Relaxed structures from a DFT study of an adlayer of Cp on Ni/Si-terminated NiSi(010) (axes b < a < c)

They can include metastable forms and reference structures, such as a clean host or a free molecule. Learned potentials proposed many of the starting structures, and made any amorphous part.

A slab (C5H5Ni60Si60), relaxed in rev-vdW-DF2 with the first 48 atoms held:
130
Lattice="15.2252 0 0 -4.7476 11.3801 0 0 0 25" pbc="T T F"
Ni 6.304 1.151 6
Ni 13.917 1.151 6
Ni 0.941 2.584 6
Ni 8.554 2.584 6
Si 3.21 2.788 6
Si 10.822 2.788 6
Si -1.292 3.429 6
Si 6.32 3.429 6
Ni 2.184 4.944 6
Ni 9.797 4.944 6
Ni 4.434 6.378 6
Ni 12.046 6.378 6
Si -0.91 6.582 6
Si 6.702 6.582 6
Si 2.2 7.222 6
Si 9.813 7.222 6
Ni -1.936 8.738 6
Ni 5.677 8.738 6
Ni 0.314 10.171 6
Ni 7.926 10.171 6
Si 2.582 10.375 6
Si 10.195 10.375 6
Si -1.92 11.015 6
Si 5.693 11.015 6
Si 4.785 0.365 7.682
Si 12.397 0.365 7.682
Si 0.283 1.005 7.682
Si 7.895 1.005 7.682
Ni 2.552 1.209 7.682
Ni 10.164 1.209 7.682
Ni 4.801 2.643 7.682
Ni 12.414 2.643 7.682
Si 0.665 4.158 7.682
Si 8.277 4.158 7.682
Si 3.775 4.798 7.682
Si 11.388 4.798 7.682
Ni -1.569 5.003 7.682
Ni 6.044 5.003 7.682
Ni 0.681 6.436 7.682
Ni 8.294 6.436 7.682
Si 4.157 7.952 7.682
Si 11.77 7.952 7.682
Si -0.345 8.592 7.682
Si 7.268 8.592 7.682
Ni 1.924 8.796 7.682
Ni 9.537 8.796 7.682
Ni -3.439 10.229 7.682
Ni 4.174 10.229 7.682
Si 2.29 7.113 9.23
Si 2.499 10.469 9.232
Ni 6.258 1.182 9.349
Si 10.741 2.853 9.291
Si -1.254 3.372 9.29
Si -1.008 6.645 9.255
Ni 5.723 8.678 9.341
Si 5.802 10.96 9.253
Ni 13.949 1.102 9.371
Ni 0.955 2.542 9.369
Ni 8.475 2.613 9.427
Si 3.219 2.738 9.368
Si 6.276 3.469 9.398
Ni 2.206 4.869 9.382
Ni 9.737 4.975 9.389
Ni 4.476 6.306 9.371
Ni 11.971 6.418 9.382
Si 6.74 6.527 9.409
Si 9.747 7.258 9.422
Ni -1.996 8.78 9.374
Ni 7.98 10.128 9.378
Ni 0.256 10.2 9.357
Si 10.266 10.328 9.441
Si -1.952 11.054 9.409
Ni 1.956 8.764 10.688
Ni 4.191 10.227 10.696
Ni 10.149 1.186 10.836
Ni -1.576 5.014 10.84
Ni 0.655 6.452 10.773
Ni 12.38 2.663 10.866
Si 4.111 7.972 10.928
Si -0.308 8.554 10.928
Si 12.353 0.398 10.974
Si 7.871 0.885 11.023
Si 0.585 4.193 10.958
Si 11.399 4.78 11.003
Si 0.324 1.038 11.114
Ni 4.771 2.641 11.061
Si 3.757 4.787 11.148
Si 7.227 8.639 11.142
Si 4.957 0.359 11.161
Ni 2.616 1.188 11.151
Si 8.226 4.157 11.17
Ni 6.019 4.947 11.209
Ni 8.212 6.449 11.207
Si 11.829 8.013 11.154
Ni 9.544 8.773 11.186
Ni -3.419 10.301 11.249
Ni 13.78 1.27 12.526
Ni 8.577 2.409 12.519
Ni 1.986 5.069 12.496
Ni 12.205 6.273 12.543
Ni 0.608 9.866 12.502
Ni 0.761 2.697 12.567
Si 10.868 2.72 12.613
Si -1.38 3.577 12.639
Ni 9.851 4.792 12.595
Ni 4.177 6.498 12.578
Si -0.735 6.629 12.634
Si 6.389 6.801 12.65
Si 10.02 7.024 12.643
Si 2.016 7.419 12.602
Ni -1.762 8.722 12.598
Ni 5.379 8.933 12.566
Si 2.942 10.064 12.612
Ni 7.78 10.267 12.589
Si 3.021 2.929 12.696
Si 10.007 10.566 12.692
Si 5.682 11.208 12.667
Si 6.321 3.082 12.769
Si -1.49 11.03 12.828
Ni 6.557 0.725 12.865
C 3.899 2.362 14.3
C 3.851 0.79 14.389
C 5.39 2.808 14.472
C 5.28 0.415 14.675
C 6.111 1.519 14.799
H 3.314 2.782 15.135
H 0.796 10.803 15.05
H 3.203 0.479 15.229
H 5.515 3.6 15.225
H 7.092 1.501 15.278

A slab (C5H5Ni60Si60), relaxed in rev-vdW-DF2 with the first 48 atoms held:
130
Lattice="15.2252 0 0 -4.7476 11.3801 0 0 0 25" pbc="T T F"
Ni 6.304 1.151 6
Ni 13.917 1.151 6
Ni 0.941 2.584 6
Ni 8.554 2.584 6
Si 3.21 2.788 6
Si 10.822 2.788 6
Si -1.292 3.429 6
Si 6.32 3.429 6
Ni 2.184 4.944 6
Ni 9.797 4.944 6
Ni 4.434 6.378 6
Ni 12.046 6.378 6
Si -0.91 6.582 6
Si 6.702 6.582 6
Si 2.2 7.222 6
Si 9.813 7.222 6
Ni -1.936 8.738 6
Ni 5.677 8.738 6
Ni 0.314 10.171 6
Ni 7.926 10.171 6
Si 2.582 10.375 6
Si 10.195 10.375 6
Si -1.92 11.015 6
Si 5.693 11.015 6
Si 4.785 0.365 7.682
Si 12.397 0.365 7.682
Si 0.283 1.005 7.682
Si 7.895 1.005 7.682
Ni 2.552 1.209 7.682
Ni 10.164 1.209 7.682
Ni 4.801 2.643 7.682
Ni 12.414 2.643 7.682
Si 0.665 4.158 7.682
Si 8.277 4.158 7.682
Si 3.775 4.798 7.682
Si 11.388 4.798 7.682
Ni -1.569 5.003 7.682
Ni 6.044 5.003 7.682
Ni 0.681 6.436 7.682
Ni 8.294 6.436 7.682
Si 4.157 7.952 7.682
Si 11.77 7.952 7.682
Si -0.345 8.592 7.682
Si 7.268 8.592 7.682
Ni 1.924 8.796 7.682
Ni 9.537 8.796 7.682
Ni -3.439 10.229 7.682
Ni 4.174 10.229 7.682
Si 3.179 2.804 9.322
Si 6.365 3.36 9.28
Ni 4.399 6.388 9.337
Ni 12.065 6.363 9.349
Si 6.67 6.636 9.289
Si 9.85 7.185 9.313
Si 10.164 10.407 9.33
Si -1.901 10.989 9.333
Ni 6.316 1.108 9.385
Ni 13.889 1.159 9.379
Ni 8.56 2.55 9.357
Ni 0.915 2.589 9.361
Si 10.829 2.774 9.364
Si -1.315 3.435 9.377
Ni 2.156 4.949 9.354
Ni 9.803 4.906 9.381
Si -0.894 6.562 9.376
Si 2.176 7.236 9.383
Ni -1.925 8.716 9.356
Ni 5.651 8.747 9.367
Ni 0.323 10.154 9.389
Ni 7.894 10.192 9.404
Si 2.587 10.34 9.374
Si 5.673 11.022 9.36
Ni 6.04 4.996 10.806
Ni 8.283 6.42 10.918
Ni 9.554 8.783 10.943
Si 4.781 0.4 11.048
Si 0.303 0.999 11.027
Ni 2.568 1.207 10.964
Ni 4.806 2.653 10.957
Si 3.781 4.774 10.986
Si 11.762 7.973 11.02
Si 7.304 8.527 10.994
Ni -3.454 10.247 10.971
Si 12.345 0.39 11.114
Si 7.886 1.029 11.117
Ni 10.148 1.196 11.058
Ni 12.381 2.666 11.101
Si 8.221 4.119 11.052
Si 0.685 4.163 11.078
Si 11.415 4.876 11.067
Ni -1.544 4.984 11.095
Ni 0.662 6.445 11.101
Si 4.169 7.942 11.071
Si -0.337 8.59 11.069
Ni 1.952 8.75 11.146
Ni 4.161 10.24 11.063
Si 10.619 2.974 12.515
Ni 9.693 5.028 12.528
Ni 4.515 6.252 12.547
Ni 5.738 8.581 12.547
Ni 7.901 10.084 12.525
Ni 13.927 1.078 12.58
Ni 0.988 2.517 12.58
Si 6.231 3.628 12.623
Ni 2.237 4.851 12.592
Ni 11.973 6.428 12.614
Ni -1.992 8.773 12.575
Ni 0.249 10.199 12.564
Si 10.168 10.388 12.64
Ni 6.23 1.258 12.714
Si 3.261 2.797 12.688
Si -1.157 3.33 12.678
Si 6.786 6.506 12.67
Si -1.01 6.697 12.699
Si 2.353 7.089 12.707
Si 9.838 7.294 12.675
Si 2.508 10.45 12.671
Si 5.698 10.871 12.742
Si -1.895 11.049 12.668
Ni 8.421 2.613 12.81
C 9.493 0.106 14.352
C 3.282 10.938 14.356
C 7.119 0.774 14.544
C 9.329 1.593 14.565
C 7.976 1.93 14.761
H 10.131 2.188 15.008
H 6.206 0.663 15.141
H 3.133 10.157 15.118
H 7.627 2.844 15.246
H 5.316 11.067 15.2

A slab (C5H5Ni60Si60), relaxed in rev-vdW-DF2 with the first 48 atoms held:
130
Lattice="15.2252 0 0 -4.7476 11.3801 0 0 0 25" pbc="T T F"
Ni 6.304 1.151 6
Ni 13.917 1.151 6
Ni 0.941 2.584 6
Ni 8.554 2.584 6
Si 3.21 2.788 6
Si 10.822 2.788 6
Si -1.292 3.429 6
Si 6.32 3.429 6
Ni 2.184 4.944 6
Ni 9.797 4.944 6
Ni 4.434 6.378 6
Ni 12.046 6.378 6
Si -0.91 6.582 6
Si 6.702 6.582 6
Si 2.2 7.222 6
Si 9.813 7.222 6
Ni -1.936 8.738 6
Ni 5.677 8.738 6
Ni 0.314 10.171 6
Ni 7.926 10.171 6
Si 2.582 10.375 6
Si 10.195 10.375 6
Si -1.92 11.015 6
Si 5.693 11.015 6
Si 4.785 0.365 7.682
Si 12.397 0.365 7.682
Si 0.283 1.005 7.682
Si 7.895 1.005 7.682
Ni 2.552 1.209 7.682
Ni 10.164 1.209 7.682
Ni 4.801 2.643 7.682
Ni 12.414 2.643 7.682
Si 0.665 4.158 7.682
Si 8.277 4.158 7.682
Si 3.775 4.798 7.682
Si 11.388 4.798 7.682
Ni -1.569 5.003 7.682
Ni 6.044 5.003 7.682
Ni 0.681 6.436 7.682
Ni 8.294 6.436 7.682
Si 4.157 7.952 7.682
Si 11.77 7.952 7.682
Si -0.345 8.592 7.682
Si 7.268 8.592 7.682
Ni 1.924 8.796 7.682
Ni 9.537 8.796 7.682
Ni -3.439 10.229 7.682
Ni 4.174 10.229 7.682
Si 3.093 2.895 9.219
Si 6.442 3.325 9.224
Si 6.627 6.679 9.246
Si 9.906 7.095 9.225
Si 10.088 10.49 9.213
Si -1.807 10.917 9.224
Ni 7.845 10.203 9.346
Ni 6.368 1.071 9.396
Ni 13.839 1.198 9.38
Ni 8.603 2.517 9.387
Ni 0.848 2.632 9.369
Si 10.872 2.706 9.414
Si -1.381 3.484 9.436
Ni 9.833 4.835 9.396
Ni 2.099 4.992 9.388
Ni 12.082 6.298 9.399
Ni 4.357 6.431 9.366
Si -0.867 6.5 9.433
Si 2.125 7.273 9.43
Ni -1.888 8.657 9.368
Ni 5.612 8.769 9.378
Ni 0.37 10.106 9.388
Si 2.647 10.308 9.438
Si 5.619 11.048 9.42
Ni 9.545 8.793 10.642
Ni 2.562 1.2 10.693
Ni 4.781 2.663 10.685
Ni 6.055 4.992 10.66
Ni -3.455 10.255 10.69
Ni 8.3 6.432 10.771
Si 4.713 0.405 10.936
Si 0.315 0.953 10.938
Si 3.81 4.751 10.925
Si 11.694 8.004 10.923
Si 7.309 8.541 10.948
Si 8.221 4.178 11.03
Si 12.48 0.301 11.178
Ni 10.207 1.116 11.228
Si 7.904 1.18 11.25
Ni 12.37 2.611 11.201
Si 0.691 4.132 11.183
Si 11.281 4.834 11.237
Ni 0.608 6.437 11.246
Si 4.231 7.935 11.191
Si -0.377 8.646 11.18
Ni 1.936 8.738 11.244
Ni -1.603 4.938 11.262
Ni 4.118 10.25 11.259
Ni 5.988 1.401 12.546
Ni 14.116 0.877 12.626
Ni 1.185 2.305 12.554
Si 3.497 2.635 12.626
Si 10.529 2.938 12.634
Si 6.015 3.744 12.584
Ni 2.363 4.684 12.6
Ni 4.709 6.069 12.562
Ni 11.74 6.567 12.594
Si 9.633 7.615 12.614
Ni 5.876 8.487 12.636
Ni -2.254 8.981 12.551
Ni 8.229 9.857 12.577
Ni 0.033 10.343 12.613
Si 2.251 10.654 12.62
Si -2.094 11.321 12.641
Si -1.04 3.117 12.688
Si 6.998 6.453 12.654
Si -1.261 6.83 12.661
Si 2.481 6.915 12.661
Si 10.542 10.238 12.659
Si 5.991 10.724 12.707
Ni 8.206 2.869 12.845
Ni 9.362 5.302 12.828
C 10.633 3.121 14.56
C 10.37 4.579 14.73
C 9.287 2.484 14.778
H 9.14 1.413 14.917
C 8.999 4.786 14.945
H 11.159 5.31 14.902
H 11.514 2.688 15.049
C 8.334 3.484 14.981
H 7.313 3.33 15.325
H 8.548 5.709 15.306

A slab (C10H10Ni60Si60), relaxed in rev-vdW-DF2 with the first 48 atoms held:
140
Lattice="15.2252 0 0 -4.7476 11.3801 0 0 0 25" pbc="T T F"
Ni 6.304 1.151 6
Ni 13.917 1.151 6
Ni 0.941 2.584 6
Ni 8.554 2.584 6
Si 3.21 2.788 6
Si 10.822 2.788 6
Si -1.292 3.429 6
Si 6.32 3.429 6
Ni 2.184 4.944 6
Ni 9.797 4.944 6
Ni 4.434 6.378 6
Ni 12.046 6.378 6
Si -0.91 6.582 6
Si 6.702 6.582 6
Si 2.2 7.222 6
Si 9.813 7.222 6
Ni -1.936 8.738 6
Ni 5.677 8.738 6
Ni 0.314 10.171 6
Ni 7.926 10.171 6
Si 2.582 10.375 6
Si 10.195 10.375 6
Si -1.92 11.015 6
Si 5.693 11.015 6
Si 4.785 0.365 7.682
Si 12.397 0.365 7.682
Si 0.283 1.005 7.682
Si 7.895 1.005 7.682
Ni 2.552 1.209 7.682
Ni 10.164 1.209 7.682
Ni 4.801 2.643 7.682
Ni 12.414 2.643 7.682
Si 0.665 4.158 7.682
Si 8.277 4.158 7.682
Si 3.775 4.798 7.682
Si 11.388 4.798 7.682
Ni -1.569 5.003 7.682
Ni 6.044 5.003 7.682
Ni 0.681 6.436 7.682
Ni 8.294 6.436 7.682
Si 4.157 7.952 7.682
Si 11.77 7.952 7.682
Si -0.345 8.592 7.682
Si 7.268 8.592 7.682
Ni 1.924 8.796 7.682
Ni 9.537 8.796 7.682
Ni -3.439 10.229 7.682
Ni 4.174 10.229 7.682
Si 3.098 2.85 9.248
Si 6.424 3.324 9.219
Si 6.61 6.668 9.231
Ni 9.831 4.891 9.329
Si 9.912 7.178 9.253
Ni 5.634 8.771 9.346
Si 10.131 10.437 9.305
Si -1.903 10.982 9.323
Ni 6.325 1.075 9.372
Ni 13.867 1.175 9.411
Ni 8.598 2.511 9.371
Ni 0.87 2.615 9.391
Si 10.862 2.744 9.409
Si -1.352 3.449 9.403
Ni 2.131 4.978 9.356
Ni 12.086 6.347 9.372
Ni 4.371 6.395 9.376
Si -0.858 6.55 9.393
Si 2.197 7.263 9.394
Ni -1.892 8.695 9.418
Ni 0.32 10.128 9.387
Ni 7.853 10.205 9.421
Si 2.585 10.319 9.37
Si 5.649 11.057 9.392
Ni 4.78 2.666 10.716
Ni 6.056 4.955 10.691
Ni 8.302 6.437 10.689
Ni 9.512 8.79 10.845
Ni 2.543 1.25 10.936
Si 8.22 4.183 10.921
Ni -3.463 10.265 10.923
Si 4.713 0.406 10.96
Si 3.745 4.768 10.998
Si 11.702 8.002 10.968
Si 7.238 8.473 11.024
Si 12.336 0.385 11.142
Si 0.311 1.03 11.052
Si 7.866 1.005 11.147
Si 0.71 4.2 11.144
Si 11.348 4.835 11.115
Ni -1.561 5.006 11.093
Ni 0.733 6.462 11.104
Si -0.253 8.529 11.134
Ni 4.144 10.236 11.055
Ni 10.131 1.167 11.196
Ni 12.319 2.674 11.22
Si 4.37 7.955 11.159
Ni 2.021 8.743 11.178
Ni 6.094 1.288 12.506
Ni 9.51 5.139 12.544
Ni 4.759 6.076 12.507
Ni 11.903 6.465 12.534
Ni -2.007 8.744 12.482
Ni 7.932 10.029 12.497
Ni 0.183 10.234 12.518
Ni 13.946 1.076 12.565
Ni 8.288 2.717 12.575
Si 3.455 2.777 12.583
Si 6.117 3.64 12.612
Si 7.08 6.29 12.616
Si 10.182 10.365 12.599
Si -1.953 11.045 12.642
Ni 1.097 2.558 12.703
Si 10.506 3.01 12.665
Si -1.19 3.358 12.676
Si 9.806 7.405 12.663
Si 2.416 10.519 12.692
Si 5.694 10.697 12.748
Ni 2.301 4.952 12.818
Si -1.04 6.595 12.754
Si 2.723 7.251 12.852
Ni 5.945 8.331 12.887
C -0.324 5.684 14.346
C 3.311 9.985 14.301
C -0.767 4.184 14.355
C 3.286 8.414 14.412
C 0.511 3.365 14.537
C 1.183 5.627 14.53
C 4.795 10.451 14.461
C 1.607 4.292 14.73
C 4.72 8.061 14.709
C 5.536 9.178 14.81
H 0.474 2.439 15.121
H -1.534 3.982 15.119
H 1.679 6.436 15.065
H 4.996 7.079 15.097
H 2.72 10.406 15.132
H 2.542 4.006 15.215
H -0.764 6.214 15.21
H 4.911 11.261 15.197
H 2.644 8.129 15.265
H 6.522 9.182 15.278

A slab (C10H10Ni60Si60), relaxed in rev-vdW-DF2 with the first 48 atoms held:
140
Lattice="15.2252 0 0 -4.7476 11.3801 0 0 0 25" pbc="T T F"
Ni 6.304 1.151 6
Ni 13.917 1.151 6
Ni 0.941 2.584 6
Ni 8.554 2.584 6
Si 3.21 2.788 6
Si 10.822 2.788 6
Si -1.292 3.429 6
Si 6.32 3.429 6
Ni 2.184 4.944 6
Ni 9.797 4.944 6
Ni 4.434 6.378 6
Ni 12.046 6.378 6
Si -0.91 6.582 6
Si 6.702 6.582 6
Si 2.2 7.222 6
Si 9.813 7.222 6
Ni -1.936 8.738 6
Ni 5.677 8.738 6
Ni 0.314 10.171 6
Ni 7.926 10.171 6
Si 2.582 10.375 6
Si 10.195 10.375 6
Si -1.92 11.015 6
Si 5.693 11.015 6
Si 4.785 0.365 7.682
Si 12.397 0.365 7.682
Si 0.283 1.005 7.682
Si 7.895 1.005 7.682
Ni 2.552 1.209 7.682
Ni 10.164 1.209 7.682
Ni 4.801 2.643 7.682
Ni 12.414 2.643 7.682
Si 0.665 4.158 7.682
Si 8.277 4.158 7.682
Si 3.775 4.798 7.682
Si 11.388 4.798 7.682
Ni -1.569 5.003 7.682
Ni 6.044 5.003 7.682
Ni 0.681 6.436 7.682
Ni 8.294 6.436 7.682
Si 4.157 7.952 7.682
Si 11.77 7.952 7.682
Si -0.345 8.592 7.682
Si 7.268 8.592 7.682
Ni 1.924 8.796 7.682
Ni 9.537 8.796 7.682
Ni -3.439 10.229 7.682
Ni 4.174 10.229 7.682
Si 3.178 2.777 9.337
Si 10.788 2.778 9.335
Si -1.276 3.355 9.298
Si 6.334 3.356 9.301
Ni 2.179 4.961 9.318
Ni 9.79 4.962 9.32
Si -0.918 6.638 9.306
Si 6.699 6.636 9.312
Ni -1.943 8.749 9.345
Ni 5.671 8.747 9.345
Ni 6.283 1.109 9.405
Ni 13.897 1.107 9.404
Ni 0.933 2.548 9.355
Ni 8.544 2.55 9.356
Ni 4.433 6.395 9.364
Ni 12.043 6.395 9.362
Si 2.259 7.264 9.362
Si 9.867 7.263 9.363
Ni 0.276 10.162 9.429
Ni 7.89 10.161 9.428
Si 2.546 10.345 9.361
Si 10.16 10.344 9.361
Si -1.944 11.028 9.373
Si 5.669 11.027 9.371
Ni -1.549 4.977 10.813
Ni 6.061 4.977 10.818
Ni 0.715 6.462 10.884
Ni 8.33 6.463 10.901
Ni 4.726 2.691 11.016
Ni 12.342 2.688 11.006
Si 0.665 4.208 10.979
Si 8.278 4.209 10.982
Si 3.751 4.803 10.98
Si 11.369 4.801 10.978
Ni -3.463 10.242 11.015
Ni 4.15 10.242 11.014
Si 4.69 0.412 11.057
Si 12.303 0.411 11.055
Si 0.292 0.994 11.095
Si 7.906 0.994 11.092
Ni 2.525 1.2 11.108
Ni 10.139 1.199 11.104
Si -3.318 7.985 11.106
Si 4.292 7.987 11.104
Si -0.338 8.495 11.085
Si 7.274 8.497 11.087
Ni 1.975 8.764 11.131
Ni 9.588 8.764 11.131
Ni 6.211 1.229 12.478
Ni 13.821 1.23 12.479
Ni 0.854 2.662 12.544
Ni 8.475 2.66 12.543
Ni 4.585 6.212 12.468
Ni 12.208 6.207 12.471
Ni 0.181 10.148 12.493
Ni 7.792 10.15 12.494
Si 3.072 2.992 12.623
Si 10.695 2.985 12.621
Si -1.278 3.539 12.611
Si 6.343 3.535 12.612
Ni 2.122 5.117 12.564
Ni 9.747 5.108 12.562
Si 2.42 10.506 12.645
Si 10.032 10.505 12.646
Si -0.708 6.313 12.679
Si 6.889 6.314 12.682
Si -2.002 10.8 12.745
Si 5.611 10.804 12.743
Si 2.612 7.369 12.884
Si 10.227 7.362 12.877
Ni -1.768 8.414 12.852
Ni 5.84 8.418 12.852
C 3.24 10.044 14.305
C 10.853 10.037 14.304
C 10.826 8.479 14.449
C 3.213 8.487 14.455
C -2.893 10.517 14.46
C 4.72 10.524 14.458
C -2.963 8.123 14.704
C 4.649 8.13 14.709
C -2.141 9.241 14.777
C 5.473 9.248 14.778
H -2.679 7.143 15.091
H 4.934 7.151 15.097
H 2.626 10.505 15.095
H 10.238 10.495 15.096
H -1.149 9.245 15.235
H 6.465 9.252 15.234
H -2.775 11.312 15.211
H 4.839 11.319 15.208
H 2.575 8.177 15.302
H 10.188 8.167 15.296

A slab (C10H10Ni60Si60), relaxed in rev-vdW-DF2 with the first 48 atoms held:
140
Lattice="15.2252 0 0 -4.7476 11.3801 0 0 0 25" pbc="T T F"
Ni 6.304 1.151 6
Ni 13.917 1.151 6
Ni 0.941 2.584 6
Ni 8.554 2.584 6
Si 3.21 2.788 6
Si 10.822 2.788 6
Si -1.292 3.429 6
Si 6.32 3.429 6
Ni 2.184 4.944 6
Ni 9.797 4.944 6
Ni 4.434 6.378 6
Ni 12.046 6.378 6
Si -0.91 6.582 6
Si 6.702 6.582 6
Si 2.2 7.222 6
Si 9.813 7.222 6
Ni -1.936 8.738 6
Ni 5.677 8.738 6
Ni 0.314 10.171 6
Ni 7.926 10.171 6
Si 2.582 10.375 6
Si 10.195 10.375 6
Si -1.92 11.015 6
Si 5.693 11.015 6
Si 4.785 0.365 7.682
Si 12.397 0.365 7.682
Si 0.283 1.005 7.682
Si 7.895 1.005 7.682
Ni 2.552 1.209 7.682
Ni 10.164 1.209 7.682
Ni 4.801 2.643 7.682
Ni 12.414 2.643 7.682
Si 0.665 4.158 7.682
Si 8.277 4.158 7.682
Si 3.775 4.798 7.682
Si 11.388 4.798 7.682
Ni -1.569 5.003 7.682
Ni 6.044 5.003 7.682
Ni 0.681 6.436 7.682
Ni 8.294 6.436 7.682
Si 4.157 7.952 7.682
Si 11.77 7.952 7.682
Si -0.345 8.592 7.682
Si 7.268 8.592 7.682
Ni 1.924 8.796 7.682
Ni 9.537 8.796 7.682
Ni -3.439 10.229 7.682
Ni 4.174 10.229 7.682
Si 2.296 7.145 9.244
Si 10.748 2.841 9.289
Si -1.235 3.341 9.265
Si -0.96 6.65 9.266
Ni -1.972 8.757 9.341
Si 2.517 10.447 9.279
Si 5.716 10.972 9.308
Ni 13.93 1.094 9.389
Ni 6.255 1.174 9.371
Ni 0.97 2.526 9.383
Ni 8.487 2.631 9.42
Si 3.226 2.735 9.381
Si 6.285 3.456 9.382
Ni 2.22 4.883 9.357
Ni 9.741 4.984 9.387
Ni 4.474 6.338 9.364
Ni 12.007 6.4 9.362
Si 6.76 6.558 9.409
Si 9.794 7.259 9.405
Ni 5.698 8.692 9.393
Ni 0.242 10.19 9.4
Ni 7.941 10.15 9.358
Si 10.206 10.337 9.364
Si -1.95 11.048 9.389
Ni -1.528 4.979 10.76
Ni 0.727 6.426 10.81
Ni 1.903 8.78 10.769
Ni 10.142 1.226 10.896
Ni 12.377 2.676 10.88
Ni 4.131 10.226 10.893
Si 12.318 0.411 10.98
Si 7.899 0.96 10.997
Si 0.658 4.185 10.979
Si 11.416 4.777 10.951
Si 4.096 7.923 11.033
Si -0.38 8.477 11.017
Si 4.758 0.363 11.129
Si 0.305 0.982 11.107
Ni 4.768 2.649 11.083
Si 3.746 4.831 11.135
Ni 6.026 5.003 11.094
Si -3.295 7.96 11.141
Si 7.339 8.671 11.081
Ni 9.617 8.79 11.147
Ni -3.448 10.23 11.054
Ni 2.565 1.133 11.214
Si 8.247 4.239 11.169
Ni 8.31 6.525 11.214
Ni 13.801 1.255 12.467
Ni 8.54 2.515 12.523
Ni 0.815 2.662 12.548
Ni 12.274 6.147 12.487
Si 6.478 6.798 12.532
Ni 5.565 8.857 12.489
Ni 0.338 10.002 12.504
Ni 6.347 1 12.57
Si 10.807 2.859 12.597
Si -1.339 3.564 12.598
Ni 9.901 4.981 12.577
Si 2.107 7.449 12.592
Si 2.612 10.294 12.624
Ni 7.781 10.281 12.573
Si 3.075 2.897 12.658
Ni 2.011 5.109 12.71
Si -0.631 6.279 12.669
Si 10.042 10.523 12.69
Si 5.643 11.135 12.655
Si 6.305 3.293 12.76
Ni 4.28 6.416 12.796
Si 10.222 7.283 12.844
Si -1.912 10.703 12.773
Ni -1.701 8.35 12.86
C 3.842 3.381 14.344
C 10.898 9.981 14.311
C 5.313 3.912 14.36
C 10.839 8.413 14.411
C 2.935 4.601 14.541
C -2.834 10.423 14.481
C 5.154 5.399 14.566
C -2.958 8.03 14.684
C 3.804 5.749 14.754
C -2.118 9.128 14.801
H 5.96 5.992 15.007
H 3.681 2.595 15.1
H -2.697 7.035 15.052
H 10.307 10.418 15.133
H 5.865 3.49 15.22
H 2.034 4.494 15.157
H 3.464 6.672 15.228
H -2.71 11.208 15.243
H 10.195 8.107 15.255
H -1.132 9.103 15.27
